Relaxed surfaces of GeSi (P21)

Miller indices refer to the conventional cell with roughly a = 11.1 Å, b = 5.6 Å, c = 11.1 Å, beta = 90.0°. A slab's termination, or an adsorbate's site, needn't be the most stable one. Unless it was free, the lattice is the bulk crystal's, which may come from another functional.

A (001) slab (16 Ge and 16 Si atoms), relaxed in r2SCAN:
32
Lattice="5.5498 0 0 0 11.098 0 0 0 24.9523" pbc="T T F"
Ge 1.088 7.647 6.885
Ge 5.043 9.503 7.635
Ge 2.252 2.21 7.969
Si 2.861 8.485 8.416
Si 0.311 0.477 8.528
Ge 0.309 6.051 8.568
Si 3.974 1.425 9.634
Ge 1.358 4.028 9.557
Si 3.989 6.929 9.764
Ge 1.339 9.72 9.84
Ge 5.327 2.868 11.06
Si 2.642 5.493 11.068
Si 5.422 8.263 11.134
Ge 2.788 0.061 11.204
Si 1.28 1.483 12.414
Si 1.242 6.856 12.423
Si 4.017 4.242 12.529
Si 4.055 9.616 12.539
Ge 0.013 11.038 13.749
Si 2.648 2.836 13.818
Si 5.417 5.606 13.885
Ge 2.553 8.231 13.893
Ge 4.114 1.379 15.112
Si 1.214 4.17 15.188
Si 1.199 9.674 15.319
Ge 4.133 7.071 15.395
Ge 3.084 5.048 16.384
Si 3.086 10.621 16.424
Si 0.086 2.614 16.536
Ge 5.027 8.888 16.984
Ge 2.268 1.596 17.318
Ge 3.863 3.452 18.067

A (001) slab (16 Ge and 16 Si atoms), relaxed in r2SCAN with the first 16 atoms held:
32
Lattice="5.5498 0 0 0 11.098 0 0 0 23.6222" pbc="T T F"
Si 4.164 1.366 9.75
Ge 1.389 4.182 9.791
Si 4.109 6.958 9.794
Ge 1.334 9.69 9.751
Ge 2.773 0.009 11.152
Ge 5.504 2.763 11.172
Si 2.766 5.58 11.174
Si 5.504 8.294 11.154
Si 1.388 1.407 12.542
Si 4.111 4.182 12.542
Si 1.336 6.915 12.505
Si 4.162 9.69 12.505
Si 2.729 2.803 13.893
Si 5.541 5.517 13.873
Ge 2.73 8.334 13.874
Ge 5.548 11.088 13.895
Ge 3.689 4.482 6.709
Ge 1.733 0.996 6.795
Ge 1.944 6.194 7.468
Ge 3.484 10.4 7.51
Si 0.056 0.062 8.344
Ge 2.772 2.742 8.314
Ge 5.325 5.492 8.322
Si 2.748 8.281 8.394
Ge 4.04 1.393 15.349
Si 1.371 4.195 15.29
Ge 4.166 6.908 15.325
Si 1.377 9.724 15.36
Si 0.675 2.076 16.023
Ge 3.388 4.841 16.455
Ge 4.963 8.933 16.501
Si 2.236 0.453 16.661

A (100) slab (16 Ge and 16 Si atoms), relaxed in r2SCAN:
32
Lattice="5.5498 0 0 0 11.0985 0 0 0 24.9358" pbc="T T F"
Ge 0.246 8.92 6.903
Si 1.789 7.168 7.739
Ge 4.673 3.356 7.928
Si 3.973 8.086 8.393
Si 1.02 5.114 8.479
Ge 1.041 10.59 8.518
Ge 0.054 1.546 9.513
Ge 2.933 4.141 9.654
Si 2.891 9.7 9.704
Si 5.503 6.894 9.764
Ge 4.244 0.067 11.039
Si 1.559 2.679 11.029
Ge 1.404 8.346 11.096
Si 4.187 5.536 11.154
Ge 0.118 4.11 12.377
Si 2.818 1.345 12.478
Si 0.043 9.753 12.458
Ge 2.893 6.988 12.559
Ge 4.179 2.752 13.84
Si 1.412 5.562 13.782
Si 4.334 8.42 13.907
Ge 1.469 11.031 13.897
Si 0.116 1.399 15.232
Si 2.728 4.204 15.171
Ge 0.158 6.957 15.282
Ge 2.829 9.552 15.422
Ge 3.816 0.508 16.418
Si 1.198 3.013 16.542
Si 3.795 5.984 16.457
Ge 1.898 7.742 17.008
Si 4.564 3.931 17.197
Ge 3.021 2.179 18.033

A (21-2) slab (64 Ge and 64 Si atoms), relaxed in r2SCAN with the first 64 atoms held:
128
Lattice="15.6964 0 0 7.8497 13.5922 0 0 0 24.382" pbc="T T F"
Ge 4.85 1.705 10.168
Si 8.832 1.716 10.186
Si 12.767 1.676 10.199
Ge 16.639 1.661 10.18
Ge 6.846 5.047 10.165
Si 2.944 5.082 10.212
Ge 10.756 5.092 10.154
Si 14.704 5.121 10.197
Si 12.749 8.437 10.154
Ge 8.849 8.47 10.199
Si 16.629 8.499 10.167
Ge 20.574 8.53 10.212
Si 18.618 11.848 10.17
Ge 10.779 11.922 10.201
Ge 14.748 11.86 10.187
Si 22.495 11.909 10.181
Ge 10.785 0.542 10.946
Si 14.696 7.361 10.945
Si 14.67 0.531 11
Si 2.911 0.574 11.022
Ge 6.874 0.587 10.97
Si 8.809 3.933 10.97
Ge 12.764 3.95 10.994
Si 4.863 3.96 10.977
Ge 16.665 3.978 11.002
Ge 6.856 7.339 11.024
Si 10.815 7.35 10.968
Ge 18.583 7.35 11
Ge 12.748 10.7 10.969
Si 16.699 10.717 10.99
Ge 8.771 10.783 10.975
Si 20.57 10.798 10.998
Ge 10.823 0.534 13.391
Si 14.693 0.521 13.374
Si 2.874 0.582 13.385
Ge 6.854 0.595 13.405
Ge 4.867 3.927 13.384
Si 16.691 3.941 13.403
Ge 8.774 3.971 13.372
Si 12.756 3.982 13.39
Si 6.868 7.347 13.416
Ge 10.771 7.313 13.369
Ge 14.68 7.357 13.358
Si 18.628 7.387 13.401
Ge 12.774 10.736 13.403
Si 16.674 10.703 13.358
Ge 8.802 10.796 13.416
Si 20.553 10.765 13.371
Ge 14.71 2.808 14.15
Si 18.621 9.626 14.149
Si 2.899 2.797 14.204
Si 6.835 2.839 14.226
Ge 10.799 2.853 14.174
Ge 4.894 6.244 14.206
Si 8.788 6.226 14.181
Si 12.733 6.198 14.174
Ge 16.688 6.215 14.198
Ge 6.811 9.616 14.204
Ge 10.781 9.605 14.228
Si 14.74 9.616 14.172
Ge 12.695 13.049 14.179
Ge 16.673 12.966 14.173
Si 20.624 12.982 14.194
Si 8.798 13.064 14.202
Ge 6.764 2.85 6.522
Ge 16.698 6.306 6.52
Ge 10.809 9.595 6.48
Ge 6.897 9.763 6.531
Ge 2.934 2.858 6.56
Ge 20.599 12.971 6.565
Si 10.776 2.858 7.352
Si 8.742 6.317 7.447
Si 14.681 9.583 7.367
Si 16.714 13.064 7.408
Si 14.697 2.86 7.507
Ge 4.851 6.247 7.494
Si 12.722 6.297 7.463
Si 18.554 9.666 7.528
Ge 8.701 13.077 7.513
Si 12.665 13.195 7.462
Si 1.071 1.832 7.728
Ge 8.688 1.809 7.725
Si 4.849 1.892 7.721
Si 6.857 4.983 7.723
Si 10.731 5.146 7.702
Ge 14.8 5.207 7.742
Ge 8.816 8.66 7.683
Ge 20.691 8.658 7.694
Ge 10.768 11.801 7.675
Ge 14.668 11.926 7.667
Ge 12.729 1.577 7.759
Ge 18.469 5.045 7.767
Si 16.632 8.4 7.791
Si 12.623 8.587 7.762
Si 22.39 11.842 7.803
Si 18.721 11.96 7.777
Si 6.829 2.717 16.597
Si 2.832 2.876 16.584
Ge 12.745 6.116 16.606
Ge 8.693 6.273 16.615
Ge 18.618 9.499 16.59
Ge 14.59 9.663 16.6
Si 8.787 12.898 16.579
Si 20.496 13.057 16.569
Ge 10.686 2.614 16.707
Ge 14.527 2.839 16.682
Si 16.602 6.017 16.66
Si 4.688 6.224 16.664
Si 6.768 9.455 16.668
Si 10.543 9.655 16.693
Ge 12.637 12.841 16.713
Ge 16.447 13.05 16.716
Si 4.77 1.604 16.788
Si 16.547 1.627 16.789
Si 6.658 5.03 16.788
Si 10.665 4.96 16.799
Si 16.543 8.318 16.788
Si 12.518 8.473 16.777
Si 22.423 11.766 16.773
Si 18.476 11.865 16.786
Ge 18.555 5.033 17.746
Ge 12.684 1.583 17.796
Ge 8.676 1.685 17.83
Ge 14.681 5.065 17.822
Ge 20.547 8.413 17.752
Ge 8.713 8.486 17.775
Ge 10.627 11.836 17.77
Ge 14.615 11.824 17.856

A (010) slab (32 Ge and 32 Si atoms), relaxed in r2SCAN with the first 32 atoms held:
64
Lattice="11.0985 0 0 0.0009 11.098 0 0 0 23.6626" pbc="T T F"
Si 4.18 2.804 9.726
Ge 1.426 5.517 9.725
Ge 4.199 8.334 9.727
Si 1.403 11.089 9.727
Ge 6.921 0.009 9.77
Ge 9.698 2.741 9.768
Si 6.899 5.58 9.763
Si 9.673 8.316 9.765
Ge 2.777 1.408 11.106
Si 5.531 4.183 11.108
Si 8.279 6.958 11.107
Ge 11.075 9.733 11.105
Si 8.322 1.366 11.161
Ge 0.023 4.141 11.163
Ge 2.818 6.916 11.161
Si 5.568 9.691 11.16
Si 9.696 0.009 12.502
Si 1.427 2.782 12.54
Ge 6.901 2.764 12.502
Si 4.2 5.518 12.538
Ge 9.674 5.581 12.5
Si 6.919 8.294 12.501
Ge 1.401 8.357 12.543
Ge 4.179 11.089 12.545
Ge 0.024 1.365 13.88
Si 5.531 1.407 13.935
Si 2.821 4.14 13.881
Ge 8.282 4.182 13.936
Si 5.569 6.915 13.883
Ge 11.076 6.957 13.938
Si 2.777 9.732 13.936
Ge 8.323 9.69 13.881
Ge 6.471 3.117 6.781
Si 7.336 7.851 6.818
Ge 1.082 8.76 6.774
Ge 3.846 0.329 6.915
Ge 9.019 6.229 7.513
Si 2.253 1.954 7.632
Si 4.954 4.839 7.611
Si 10.455 10.274 7.571
Ge 0.008 1.372 8.236
Si 5.491 1.461 8.344
Si 2.828 4.141 8.289
Ge 8.177 4.102 8.329
Si 5.669 6.965 8.299
Ge 0.063 7.063 8.308
Ge 8.265 9.6 8.269
Si 2.722 9.762 8.333
Si 4.18 2.8 15.307
Ge 1.47 5.461 15.348
Si 6.949 5.672 15.335
Ge 4.114 8.217 15.337
Si 1.307 11.007 15.328
Ge 6.934 0.052 15.415
Ge 9.817 2.859 15.433
Si 9.653 8.381 15.36
Si 6.273 8.948 16.006
Si 9.123 0.693 16.074
Si 4.859 4.915 16.062
Ge 2.069 2.032 16.16
Si 7.893 7.411 16.656
Ge 10.692 10.071 16.832
Ge 3.187 6.48 16.917
Ge 0.464 3.811 16.986

A (101) slab (32 Ge and 32 Si atoms), relaxed in r2SCAN:
64
Lattice="5.5498 0 0 0 15.6959 0 0 0 27.6687" pbc="T T F"
Ge 1.713 12.722 6.55
Ge 5.334 2.987 6.582
Ge 5.247 6.765 6.651
Ge 0.346 14.632 7.318
Si 1.079 1.134 7.385
Ge 1.074 8.648 7.429
Ge 0.296 10.898 7.412
Si 0.949 4.884 7.478
Si 2.823 1.007 8.893
Ge 4.208 2.997 8.879
Si 2.766 4.951 8.943
Si 4.218 6.847 8.908
Si 2.622 12.692 8.859
Ge 4.064 14.642 8.926
Si 2.853 8.783 9
Si 4.06 10.812 8.996
Ge 1.363 0.984 10.836
Si 0.035 2.989 10.842
Si 0.029 6.861 10.835
Si 1.387 4.924 10.874
Si 1.359 8.827 10.864
Si 5.495 10.751 10.901
Ge 1.312 12.733 10.863
Si 5.501 14.711 10.884
Ge 2.788 0.951 12.841
Ge 4.203 2.939 12.802
Ge 2.776 4.911 12.83
Ge 4.193 6.889 12.801
Ge 2.784 12.748 12.843
Si 4.171 14.705 12.824
Ge 2.741 8.859 12.855
Si 4.169 10.783 12.854
Ge 0.001 2.937 14.839
Ge 0.013 6.897 14.828
Si 1.396 8.838 14.844
Ge 0.009 10.796 14.826
Si 1.394 12.76 14.815
Ge 5.516 14.684 14.814
Ge 1.418 0.959 14.868
Ge 1.428 4.909 14.867
Si 2.804 0.986 16.834
Si 4.162 2.924 16.795
Si 2.81 4.858 16.826
Ge 4.138 6.864 16.832
Si 2.726 8.832 16.785
Ge 4.087 10.811 16.806
Si 2.72 12.793 16.768
Si 4.133 14.717 16.805
Si 5.541 2.897 18.726
Ge 1.289 8.901 18.743
Si 1.285 12.731 18.672
Si 0.078 14.761 18.669
Si 1.443 1.001 18.761
Ge 1.433 4.85 18.79
Si 0.048 6.84 18.776
Si 5.397 10.852 18.81
Si 3.724 2.964 20.191
Ge 3.849 14.895 20.24
Si 3.854 6.714 20.284
Ge 3.071 12.645 20.257
Ge 3.121 8.912 20.351
Ge 2.472 1.082 21.017
Ge 2.559 4.86 21.087
Ge 4.488 10.822 21.119

A (20-1) slab (48 Ge and 48 Si atoms), relaxed in r2SCAN:
96
Lattice="5.5498 0 0 0 24.8159 0 0 0 28.7886" pbc="T T F"
Ge 4.719 5.023 7.009
Ge 4.681 17.434 7.097
Ge 4.249 13.069 7.691
Ge 4.205 0.517 7.766
Ge 5.285 2.8 8.001
Si 5.255 15.294 8.058
Si 1.01 6.57 8.16
Si 1.029 18.963 8.193
Ge 1.766 21.324 8.199
Si 1.738 8.808 8.324
Ge 0.122 10.794 8.62
Si 0.095 23.29 8.722
Ge 2.891 5.096 8.786
Si 2.867 17.516 8.816
Si 1.643 3.094 9.384
Si 3.927 9.22 9.411
Si 1.574 15.593 9.412
Si 3.983 21.702 9.382
Ge 2.918 13.618 9.844
Si 2.937 1.17 9.865
Si 5.427 7.474 10.075
Ge 5.395 19.855 10.116
Ge 1.416 11.722 10.565
Ge 1.381 24.212 10.582
Si 4.195 5.583 10.736
Si 4.111 17.941 10.773
Ge 0.093 3.708 11.237
Si 2.786 9.928 11.333
Si 0.076 16.168 11.254
Ge 2.782 22.366 11.334
Ge 4.209 14.293 11.838
Ge 4.151 1.826 11.857
Ge 1.337 8.102 11.924
Ge 1.391 20.45 11.949
Si 0.057 0.041 12.487
Ge 0.059 12.41 12.486
Ge 2.788 6.191 12.583
Si 2.771 18.57 12.61
Ge 4.264 22.988 13.147
Si 1.412 4.313 13.175
Ge 4.187 10.528 13.168
Si 1.353 16.772 13.177
Si 2.773 2.484 13.757
Si 5.541 8.659 13.816
Ge 2.774 14.915 13.762
Ge 5.544 21.032 13.84
Si 1.367 0.672 14.337
Si 4.194 6.837 14.432
Si 1.419 13.016 14.357
Si 4.142 19.182 14.452
Ge 2.769 23.637 14.949
Ge 5.549 4.939 15.027
Si 2.766 11.195 14.973
Si 5.548 17.37 15.031
Si 4.128 3.081 15.612
Ge 1.412 9.326 15.621
Si 4.186 15.54 15.614
Ge 1.489 21.681 15.641
Si 5.546 1.284 16.178
Ge 0.013 13.662 16.206
Ge 2.834 7.444 16.302
Si 2.832 19.813 16.302
Ge 4.166 24.219 16.84
Ge 4.112 11.751 16.864
Ge 1.377 18.028 16.932
Ge 1.434 5.56 16.95
Si 2.851 3.686 17.535
Si 0.011 9.925 17.456
Ge 0.007 22.303 17.454
Ge 2.868 16.146 17.551
Si 1.336 1.912 18.015
Si 1.421 14.27 18.052
Ge 4.191 8.131 18.224
Ge 4.155 20.458 18.207
Ge 2.62 -0.001 18.672
Si 2.652 12.379 18.714
Ge 0.144 6.236 18.945
Si 0.162 18.683 18.924
Si 4.349 4.26 19.377
Si 1.152 10.634 19.377
Si 4.418 16.759 19.404
Si 1.209 22.968 19.407
Si 0.092 2.338 19.973
Ge 0.116 14.757 20.002
Si 2.869 21.38 20.067
Ge 2.897 9.06 20.168
Si 4.513 11.046 20.465
Si 3.803 0.89 20.596
Si 3.785 13.284 20.629
Ge 4.541 23.346 20.59
Si 2.48 4.56 20.731
Ge 2.51 17.054 20.788
Ge 1.431 19.336 21.023
Ge 1.474 6.785 21.098
Ge 1.906 2.419 21.691
Ge 1.944 14.83 21.78

A (201) slab (48 Ge and 48 Si atoms), relaxed in r2SCAN:
96
Lattice="5.5498 0 0 0 24.8176 0 0 0 28.8245" pbc="T T F"
Ge 0.776 6.23 7.034
Ge 0.825 18.468 7.114
Ge 1.359 22.936 7.737
Ge 1.184 10.633 7.758
Ge 0.252 20.69 8.044
Si 0.208 8.372 8.053
Ge 3.752 2.311 8.191
Si 4.504 4.652 8.155
Si 4.457 16.966 8.242
Si 3.74 14.703 8.355
Ge 5.434 0.246 8.669
Si 5.342 12.827 8.713
Ge 2.608 6.085 8.797
Si 2.637 18.453 8.847
Si 1.562 1.886 9.415
Si 3.897 8.054 9.397
Si 1.526 14.345 9.403
Si 3.888 20.409 9.441
Ge 2.552 10.002 9.865
Si 2.589 22.357 9.879
Ge 0.073 3.691 10.108
Si 0.108 16.136 10.12
Ge 4.116 11.837 10.581
Ge 4.08 24.197 10.601
Si 1.352 5.604 10.782
Si 1.345 18.023 10.769
Si 2.718 1.212 11.329
Ge 5.402 7.434 11.28
Si 5.43 19.84 11.252
Ge 2.708 13.647 11.37
Ge 1.301 21.726 11.828
Ge 1.336 9.306 11.903
Ge 4.182 15.515 11.941
Ge 4.09 3.084 11.965
Ge 5.434 11.148 12.534
Si 5.447 23.557 12.472
Si 2.703 4.985 12.612
Ge 2.738 17.404 12.622
Ge 1.249 0.622 13.113
Si 4.07 6.821 13.22
Ge 1.296 13.016 13.236
Si 4.164 19.245 13.171
Si 5.503 2.527 13.8
Si 2.712 8.671 13.801
Ge 2.741 21.082 13.753
Ge 5.505 14.935 13.891
Si 4.144 22.946 14.321
Si 1.292 4.368 14.417
Si 4.067 10.522 14.407
Si 1.369 16.762 14.504
Ge 2.73 24.773 14.934
Si 5.487 6.219 15.023
Si 2.728 12.364 15.025
Ge 5.516 18.626 15.071
Ge 4.071 1.875 15.588
Si 1.295 8.07 15.604
Ge 4.024 14.269 15.712
Si 1.389 20.463 15.653
Si 5.478 9.905 16.212
Ge 5.513 22.305 16.203
Ge 2.659 3.743 16.29
Si 2.672 16.151 16.353
Ge 4.111 5.584 16.921
Ge 1.315 11.807 16.859
Ge 1.407 24.193 16.884
Ge 4.076 17.982 16.997
Ge 5.482 1.244 17.455
Ge 2.627 7.456 17.544
Si 5.493 13.679 17.495
Si 2.655 19.868 17.572
Si 4.127 9.287 18.042
Si 4.12 21.686 18.056
Ge 1.341 3.054 18.243
Ge 1.305 15.511 18.223
Ge 2.848 11.199 18.717
Si 2.883 23.572 18.704
Si 5.364 17.351 18.945
Ge 5.327 4.889 18.959
Si 4.301 0.545 19.422
Si 1.122 6.836 19.428
Si 4.337 13.005 19.409
Si 1.113 19.299 19.383
Ge 5.383 8.806 20.027
Si 5.412 21.255 19.977
Si 2.567 2.064 20.112
Ge 2.659 14.645 20.155
Si 0.966 0.188 20.469
Ge 0.977 12.58 20.633
Si 1.682 22.742 20.582
Si 1.729 10.238 20.669
Si 2.983 6.519 20.771
Ge 3.027 19.018 20.78
Ge 3.959 4.257 21.066
Ge 4.134 16.772 21.088
Ge 3.6 21.24 21.711
Ge 3.551 8.66 21.791
